Relaxed structures: amorphous Ge20In16Se64

A learned potential made each cell by melting and quenching, and DFT then relaxed it at 0 K.

A cell of the glass, with its volume free (Ge20In16Se64), relaxed in r2SCAN+rVV10:
100
Lattice="14.2763 0 0 0 14.2763 0 0 0 14.2763" pbc="T T T"
Se 11.165 13.155 0.251
Se 3.125 11.354 0.398
In 13.509 1.794 0.579
Se 6.226 4.075 0.569
Ge 12.503 8.814 0.828
In 3.695 3.607 1.021
Se 7.591 7.577 1.223
Se 0.794 3.751 1.479
Se 12.921 6.657 1.521
Se 10.368 9.412 1.605
Se 14.061 10.449 1.572
Se 0.481 13.906 1.607
Ge 12.833 12.469 1.753
Ge 6.155 5.898 2.002
Se 8.56 1.699 2.117
Ge 10.542 2.973 2.056
Se 3.9 6.798 2.06
Ge 4.323 9.414 2.292
In 9.628 13.632 2.348
Se 8.083 11.576 2.968
In 9.313 6.986 3.054
Se 12.254 1.755 3.19
Se 10.65 4.789 3.557
Se 4.268 12.653 3.615
Se 3.515 3.241 3.658
Se 2.217 9.401 3.658
In 13.688 3.883 3.822
Se 11.696 12.709 3.943
In 10.912 10.176 4.078
Se 6.872 5.648 4.238
In 2.825 5.744 4.325
Ge 6.294 11.762 4.501
Se 5.91 9.355 4.615
Se 0.319 6.057 4.737
Se 7.159 1.151 4.985
In 5.838 3.372 4.951
Se 0.781 12.934 5.085
Se 9.368 8.428 5.286
Se 13.053 9.096 5.383
Ge 3.661 9.039 5.456
Ge 3.105 12.747 5.694
Se 0.751 2.636 5.977
Se 3.826 6.957 6.441
In 0.341 10.833 6.625
Ge 6.026 0.286 6.832
Se 3.628 0.466 6.836
Se 11.6 4.357 6.806
Se 6.644 12.254 6.795
Se 11.628 0.16 7.055
In 14.206 0.395 7.134
Se 3.064 10.714 7.137
Se 4.523 3.607 7.198
In 11.242 8.825 7.321
Se 8.09 4.746 7.415
Ge 13.676 3.798 7.602
Se 9.876 10.994 7.806
Se 0.827 5.498 8.426
Ge 6.391 3.7 8.603
Se 7.721 8.025 8.775
Se 13.388 10.359 8.825
Se 6.991 1.189 8.867
Se 1.316 13.342 8.95
In 10.143 4.62 9.062
Ge 11.713 1.033 9.237
Se 13.781 2.27 9.42
Se 11.462 7.221 9.42
Ge 8.477 10.119 9.476
Ge 13.713 6.539 10.012
Se 6.775 11.763 9.975
Ge 13.814 12.304 10.056
Se 3.218 2.072 10.217
Se 10.096 2.314 10.286
Se 1.213 8.03 10.49
Se 5.722 4.553 10.637
Se 11.962 13.541 10.836
In 5.305 0.706 10.968
In 7.16 6.745 10.989
Se 3.668 12.821 11.325
Se 4.358 9.222 11.441
Se 9.322 5.346 11.606
Se 9.537 10.154 11.623
Se 13.175 5.075 11.917
Ge 7.966 11.868 12.037
Se 0.107 11.558 12.31
Se 8.861 14.074 12.274
Ge 2.465 2.389 12.39
Ge 0.416 9.106 12.427
Se 0.368 1.195 12.451
Se 12.327 8.729 12.707
Se 5.458 7.646 12.778
Ge 4.56 11.166 12.809
Se 2.767 4.694 12.937
Se 6.879 0.815 13.012
Ge 11.137 5.983 13.224
In 1.913 13.394 13.48
Se 6.613 11.398 13.915
In 0.484 5.865 14.017
Se 3.741 1.207 14.055
Se 11.309 3.152 14.081
Se 1.728 8.21 14.132

A cell of the glass, with its volume free (Ge20In16Se64), relaxed in r2SCAN+rVV10:
100
Lattice="14.2143 0 0 0 14.2143 0 0 0 14.2143" pbc="T T T"
Ge 8.931 6.712 0.131
Se 14.134 10.4 0.082
Se 12.538 4.014 0.296
Se 11.191 7.714 0.252
Ge 10.789 13.056 0.349
In 1.749 12.393 0.617
Se 8.52 13.349 0.761
In 13.55 6.272 1.103
Se 5.543 10.479 1.297
Se 5.792 3.408 1.603
Ge 7.995 4.207 1.614
Se 1.266 0.517 1.832
Ge 13.056 0.368 1.862
Ge 2.746 6.838 1.92
Se 1.792 4.624 1.975
Se 12.241 12.376 2.126
Se 0.776 8.117 2.259
Se 9.747 9.666 2.334
Se 4.979 13.996 2.275
Ge 11.66 3.581 2.421
Se 8.219 6.486 2.352
In 7.807 11.401 2.37
Se 9.466 2.836 2.864
Se 1.951 11.142 3.018
Se 4.385 7.278 3.516
In 4.218 9.863 3.485
Se 12.635 1.822 3.678
In 5.589 1.848 3.775
Se 12.451 5.468 3.774
Ge 0.552 4.813 4.043
In 1.951 13.469 4.192
Ge 10.338 10.248 4.538
Se 12.657 9.75 4.745
Se 7.488 12.101 4.856
Se 9.826 12.533 4.856
Se 1.27 2.794 5.048
Se 4.863 4.287 5.356
Se 7.331 8.032 5.384
Se 13.949 13.534 5.532
Se 3.9 0.329 5.554
Se 7.508 1.86 5.551
Se 1.426 6.355 5.603
Se 4.688 10.989 5.752
Ge 2.616 4.391 6.24
Se 9.432 8.72 6.15
Se 9.886 4.897 6.302
Ge 13.489 11.363 6.297
Se 11.207 0.717 6.471
Ge 5.833 9.222 6.841
Ge 6.422 3.377 6.986
Se 1.212 10.245 7.038
Se 4.143 7.673 7.432
In 10.793 2.897 7.692
Se 12.292 7.085 7.709
In 3.147 1.394 7.792
Se 13.401 3.35 8.015
Ge 8.301 4.753 8.036
Se 11.883 11.457 8.106
Ge 10.934 13.664 8.402
Se 2.674 3.879 8.51
Se 8.582 13.586 8.474
Se 7.202 10.126 8.557
Se 5.683 1.726 8.68
In 14.055 8.802 8.682
Se 1.277 0.011 9.045
Se 8.304 6.916 9.059
Se 1.492 6.835 9.403
Ge 10.644 7.045 9.389
Se 9.088 3.178 9.626
Ge 13.808 1.686 9.718
Se 4.777 12.846 9.654
In 4.233 6.94 9.903
In 13.919 5.038 10.013
Se 11.843 0.516 10.361
Ge 5.834 10.759 10.37
In 7.285 13.654 10.703
Se 11.059 8.917 10.808
Se 0.442 10.495 10.769
Se 11.308 5.316 11.028
In 5.308 2.875 11.07
Se 5.791 5.384 11.22
Se 4.333 9.2 11.403
In 2.73 13.711 11.367
Se 0.226 2.998 11.55
Se 7.373 11.41 12.01
Ge 11.957 7.286 12.276
Se 7.095 1.389 12.449
Ge 13.389 11.7 12.435
Se 3.303 1.893 12.507
Se 11.011 11.763 12.528
Se 0.058 6.928 12.682
Ge 1.454 9.118 12.705
Se 0.315 13.743 12.666
Se 7.982 8.323 12.973
Se 3.865 12.323 13.31
Se 8.767 4.486 13.579
In 5.555 8.42 13.864
In 5.064 0.565 14.041
Se 3.7 6.602 13.98
Se 11.749 1.005 14.194

A cell of the glass, with its volume free (Ge20In16Se64), relaxed in r2SCAN+rVV10:
100
Lattice="14.1677 0 0 0 14.1677 0 0 0 14.1677" pbc="T T T"
Ge 0.617 8.559 0.09
Se 9.425 10.496 0.274
Se 3.705 1.585 0.531
Se 12.496 3.18 0.73
Se 0.479 10.86 0.723
Ge 11.289 11.965 0.723
In 1.054 2.558 0.804
Se 4.36 11.952 0.876
Se 5.378 4.58 1.466
Ge 7.508 3.371 1.593
Se 13.4 7.353 1.598
Ge 2.98 13.741 1.611
Se 0.585 13.947 1.592
Se 10.78 14.094 1.643
Se 6.377 8.341 1.661
Se 7.009 1.169 2.402
In 3.88 9.062 2.465
Se 8.684 5.137 2.652
Ge 9.732 10.242 2.711
Ge 6.586 6.267 2.762
Se 11.988 11.034 2.791
Se 1.608 10.505 2.897
In 4.104 2.472 3.078
Se 1.639 3.428 3.275
Se 8.052 11.614 3.543
Se 2.704 6.85 3.608
In 0.498 8.234 3.715
Se 9.643 8.168 3.687
Se 3.435 14.053 3.927
In 0.852 0.976 3.984
Se 12.407 1.617 4.089
In 7.31 9.278 4.55
Ge 7.158 1.74 4.704
Se 4.697 10.072 4.893
Se 9.303 2.682 5.008
Se 6.437 6.646 5.119
Se 5.431 3.232 5.197
Se 13.684 5.041 5.528
Se 12.802 8.697 5.548
In 4.014 7.692 5.766
Ge 12.971 2.759 6.039
Se 7.047 13.895 5.966
Se 10.955 13.333 6.178
Se 10.046 6.104 6.333
Se 0.838 1.601 6.596
Ge 12.294 6.541 6.731
Se 1.225 12.226 6.659
Ge 9.94 1.229 6.774
Se 3.315 5.34 6.943
Se 8.219 9.929 7.156
Se 4.042 0.836 7.45
In 13.971 10.017 7.603
Se 2.026 8.66 7.719
Se 7.833 0.928 7.881
Se 11.534 2.6 7.938
In 10.036 11.652 7.953
Ge 13.845 13.877 7.953
In 8.693 7.551 8.129
Se 4.786 11.217 8.214
Ge 3.053 12.94 8.155
Se 5.99 7.794 8.385
Se 6.185 3.971 8.513
In 1.394 6.148 8.621
Ge 4.757 5.829 8.812
Se 13.018 6.778 8.96
Se 0.967 3.349 9.229
Se 12.226 10.915 9.243
Ge 2.84 1.778 9.316
Se 9.694 5.545 9.729
Ge 3.603 9.23 9.823
Se 1.674 13.841 9.913
Se 8.417 12.139 10.174
Ge 7.681 4.286 10.274
Ge 6.027 11.661 10.311
Se 8.91 2.295 10.51
Se 3.226 6.266 10.616
Se 9.367 8.884 10.992
Se 1.861 10.612 10.967
Se 5.01 13.64 11.036
Se 4.102 2.501 11.152
Se 12.405 4.126 11.245
In 7.452 0.288 11.265
In 1.834 3.678 11.68
Ge 9.169 6.699 11.8
Se 5.744 9.846 11.787
Se 6.987 5.7 12.067
Se 11.128 0.492 12.162
Se 13.742 7.925 12.214
Se 0.605 1.345 12.504
Ge 12.599 2.287 12.677
In 11.295 9.129 12.858
In 3.447 10.619 12.981
Se 12.623 11.488 12.971
In 13.026 5.489 13.418
Se 7.694 13.611 13.676
Se 8.852 3.063 13.834
Se 1.531 4.995 13.835
Se 10.456 6.679 13.795
Ge 9.561 0.773 13.963
Se 2.986 8.191 14.131

A cell of the glass, with its volume free (Ge20In16Se64), relaxed in r2SCAN+rVV10:
100
Lattice="14.4528 0 0 0 14.4528 0 0 0 14.4528" pbc="T T T"
Se 8.599 9.347 0.001
Se 1.571 6.252 0.102
Se 9.006 1.324 0.356
Se 1.636 9.747 0.383
Se 13.144 2.642 0.505
Se 4.981 8.471 0.609
Ge 2.372 4.086 0.654
Se 8.125 5.52 0.675
Ge 9.591 7.373 0.977
Se 4.599 4.782 1.23
In 12.382 5.025 1.23
Se 12.605 10.132 1.309
Ge 3.424 7.011 1.5
In 10.667 11.997 1.588
Se 4.629 0.568 1.799
Se 8.193 10.758 1.852
Se 0.79 13.556 2.175
In 0.497 10.837 2.427
Se 10.44 3.765 2.561
Se 11.316 14.308 2.588
Se 1.704 3.122 2.714
Ge 3.167 13.675 2.947
Se 13.766 6.322 3.006
Se 3.986 11.394 3.001
Se 7.189 2.627 3.129
In 4.514 2.78 3.278
Se 10.064 7.578 3.298
In 8.201 5.137 3.465
Se 2.692 7.636 3.638
In 7.802 8.808 3.683
Se 6.141 6.793 3.802
In 1.902 5.248 4.312
Se 6.944 13.423 4.298
Se 11.769 3.213 4.414
Ge 0.546 13.417 4.621
Ge 12.881 5.273 4.909
Ge 5.389 11.765 4.921
Ge 11.404 13.795 4.859
Se 0.369 11.092 4.984
Se 2.581 0.119 5.066
Se 10.967 11.484 5.182
Se 4.009 4.018 5.54
In 8.001 2.168 5.559
Se 13.42 0.197 5.816
Se 6.906 10.056 5.763
In 8.63 12.294 5.956
Se 8.492 4.748 6.099
Se 0.265 4.411 6.155
Se 11.704 6.845 6.199
Se 9.871 0.447 6.348
In 5.981 5.672 6.313
Se 4.152 11.911 6.921
Se 6.177 1.512 7.281
Se 5.376 7.608 8.006
Se 8.916 8.785 8.009
In 5.806 13.525 8.004
In 12.787 5.673 8.209
Se 12.26 3.133 8.571
Se 8.275 12.597 8.607
Se 12.76 9.792 8.674
Se 5.018 4.198 8.907
Se 0.592 6.812 8.896
Se 1.72 2.432 8.96
Se 8.775 3.441 9.12
Se 1.429 13.271 9.356
Ge 10.753 8.832 9.518
Ge 8.029 10.395 9.583
Ge 5.578 6.254 9.924
Ge 14.057 2.795 9.976
In 6.55 2.335 10.068
Ge 14.358 8.744 10.149
In 2.418 4.93 10.176
Se 4.941 0.127 10.272
Se 11.279 6.585 10.306
Se 2.045 9.704 10.314
Se 5.855 10.181 10.432
Ge 9.306 5.091 10.655
Ge 2.206 0.604 10.837
Se 7.642 6.78 11.148
Se 8.864 0.65 11.237
Se 9.79 10.196 11.187
Ge 1.523 11.833 11.22
Se 13.755 1.023 11.555
Se 14.282 4.617 11.61
Se 4.069 6.549 11.742
In 5.415 12.41 11.774
Se 13.384 8.269 12.286
Se 13.872 12.015 12.343
Se 10.299 4.067 12.541
Se 6.388 3.284 12.581
Ge 8.586 2.466 12.808
Se 3.048 12.521 12.861
Ge 0.015 2.733 13.074
Ge 8.745 13.909 13.342
Se 2.377 2.427 13.417
Se 10.653 12.583 13.512
In 6.078 6.435 13.583
Ge 14.022 10.094 13.717
Se 6.733 12.855 13.917
Se 11.51 6.94 14.178

A cell of the glass, with its volume free (Ge20In16Se64), relaxed in r2SCAN+rVV10:
100
Lattice="14.2931 0 0 0 14.2931 0 0 0 14.2931" pbc="T T T"
Se 12.086 2.189 0.327
Se 1.332 3.415 0.438
Se 1.572 11.878 0.487
Ge 11.135 0.127 0.919
Se 5.705 3.012 0.899
Se 11.036 6.907 0.941
Se 7.972 9.641 0.948
In 2.376 7.976 1.037
In 10.535 9.588 0.962
Ge 0.489 13.997 0.96
In 7.312 0.901 1.207
In 3.712 1.343 1.225
Ge 5.38 7.07 1.156
Se 3.537 5.675 1.508
Se 4.641 9.255 1.587
Ge 9.222 5.527 1.671
Se 12.822 13.026 1.855
Se 5.301 13.495 2.007
Se 0.245 8.74 2.334
Se 9.46 0.488 2.549
Se 1.651 0.833 2.692
In 12.024 3.017 2.83
Se 7.126 6.429 2.771
Se 13.932 4.886 2.863
In 12.398 7.204 3.215
In 5.999 3.974 3.338
Se 11.639 10.006 3.282
Se 9.927 4.458 3.589
Se 2.97 10.438 4.098
Se 7.764 11.514 4.19
Ge 1.408 8.68 4.468
Se 12.239 1.121 4.601
Se 7.62 2.338 4.568
Se 3.988 3.145 4.802
Se 2.172 6.494 5.035
Ge 0.034 5.366 5.177
In 9.896 10.349 5.186
Se 0.712 13.45 5.624
Se 12.563 6.805 5.776
Ge 5.733 1.981 5.908
Se 9.223 7.977 5.945
Se 5.224 8.063 5.916
Ge 1.739 11.401 5.89
Se 5.129 13.801 5.884
Ge 7.255 12.468 6.229
Se 0.212 9.585 6.269
Se 0.43 3.379 6.409
Ge 12.523 2.365 6.57
Se 8.781 14.235 6.731
Se 11.612 11.477 6.921
Ge 7.273 8.694 6.986
Se 10.641 3.702 7.064
Se 3.244 11.294 7.753
Se 3.781 5.026 8.036
Ge 4.874 7.104 8.041
Se 7.145 10.877 7.989
Se 6.005 2.724 8.111
Ge 0.535 13.391 8.133
Ge 4.012 13.5 8.132
Se 12.895 0.825 8.407
In 10.694 13.465 8.531
Se 2.392 0.803 8.556
In 7.411 0.744 8.908
Se 7.026 7.365 8.961
In 11.695 9.817 8.991
Se 11.099 7.358 9.123
Se 0.22 5.474 9.195
Se 3.156 8.219 9.36
In 10.021 3.377 9.557
Ge 2.407 5.895 9.76
Se 5.689 13.308 9.779
Se 14.094 9.555 10.071
Se 9.56 0.884 10.357
Se 10.166 11.504 10.414
Se 7.747 4.374 10.527
In 13.137 7.095 10.723
Se 2.832 11.673 10.969
Se 0.044 2.561 11.474
Se 11.376 4.478 11.487
In 4.083 9.395 11.664
Se 13.513 13.171 11.723
Se 3.077 5.022 11.841
Se 6.497 10.345 11.825
Ge 9.255 5.355 12.034
Se 9.399 7.773 11.996
In 0.573 10.888 12.275
Ge 11.581 12.025 12.301
Ge 0.894 4.485 12.642
Se 1.943 8.488 12.826
Se 3.221 1.023 12.909
Se 6.764 0.001 13.049
Ge 7.519 8.622 13.141
Se 13.759 6.272 13.191
Se 5.943 6.839 13.162
Se 12.215 9.922 13.247
In 3.437 12.766 13.175
Ge 0.806 1.454 13.457
Se 9.966 13.131 13.601
Se 8.596 4.276 14.095
Se 5.901 12.383 14.17

A cell of the glass, with its volume free (Ge20In16Se64), relaxed in r2SCAN+rVV10:
100
Lattice="14.2944 0 0 0 14.2944 0 0 0 14.2944" pbc="T T T"
Ge 13.457 4.286 0.143
Se 11.435 3.002 0.33
Se 8.421 1.636 0.546
Se 1.891 13.24 0.81
Ge 8.094 3.99 0.991
Ge 5.807 6.958 1.116
Se 8.676 11.476 1.077
In 2.873 10.804 1.49
In 10.802 12.887 1.517
Se 2.792 2.762 1.652
Se 5.603 0.066 1.814
Ge 3.309 0.479 1.999
Se 6.121 4.631 2.147
Se 9.806 4.82 2.361
Se 14.139 4.994 2.355
Se 13.716 1.189 2.492
Se 12.83 11.499 2.471
Se 5.277 11.158 2.734
Se 4.057 7.456 2.868
Ge 0.893 3.034 3.05
Se 10.186 0.483 3.246
In 0.646 13.067 3.347
Se 7.775 8.54 3.517
Ge 5.497 9.024 3.838
In 8.182 5.967 4.019
Se 1.716 10.703 3.962
Se 2.895 0.105 4.282
Ge 12.172 0.944 4.347
Se 9.699 11.606 4.658
Ge 12.03 11.565 4.756
Se 8.096 2.205 4.884
In 3.897 11.917 4.995
Se 0.968 7.274 5.051
Se 1.154 2.965 5.377
Se 13.273 13.492 5.633
Se 10.313 6.563 5.724
In 10.07 9.208 5.692
Se 6.55 13.069 5.733
Se 11.908 2.8 5.811
Se 12.643 9.729 5.997
Se 4.76 9.469 6.115
Ge 1.108 5.216 6.24
Se 6.529 5.751 6.174
Se 4.778 2.367 6.531
Ge 6.919 3.399 6.546
Ge 9.773 2.053 6.578
Se 1.567 8.499 6.983
Se 3.293 5.359 7.18
In 6.71 10.92 7.243
Ge 5.332 0.158 7.265
Se 3.178 13.371 7.324
Se 9.987 14.131 7.478
In 8.63 6.608 7.74
Se 13.649 5.125 7.769
Se 8.653 9.391 7.929
Se 8.676 3.471 8.199
Se 0.519 11.46 8.311
In 0.188 7.354 8.873
Se 6.486 0.295 9.263
Ge 3.013 4.337 9.269
In 2.98 11.748 9.446
Se 2.204 2.151 9.548
Ge 10.945 0.303 9.635
Se 13.243 0.953 9.713
Se 5.553 10.891 9.706
Se 5.353 4.087 9.784
Ge 13.725 12.876 9.771
Se 11.908 3.879 10.102
Se 11.379 12.153 10.121
Se 9.567 6.581 10.186
Se 2.582 9.266 10.434
In 4.538 1.464 10.55
Se 1.856 5.924 10.632
Se 12.918 8.494 10.58
Se 6.047 7.552 10.923
Se 9.364 1.2 11.054
In 14.012 4.593 11.43
Se 8.605 10.498 11.364
Ge 8.283 8.114 11.469
Se 3.365 13.346 11.565
Ge 5.395 12.109 11.831
In 0.473 9.611 11.959
Se 0.186 12.339 12.076
In 10.592 3.212 12.202
In 5.794 5.129 12.157
Ge 12.113 12.249 12.542
Se 7.184 13.524 12.477
In 3.961 8.516 12.58
Se 8.289 4.79 13.005
Se 4.772 2.358 13.059
Se 0.621 2.913 13.192
Se 13.058 6.255 13.245
Se 11.82 10.146 13.503
Ge 9.404 10.172 13.594
Se 5.253 10.556 13.607
Se 11.649 14.184 13.689
Se 3.965 6.113 13.766
Se 8.93 7.868 13.76
Ge 6.329 0.878 13.996
Se 1.643 8.986 14.281
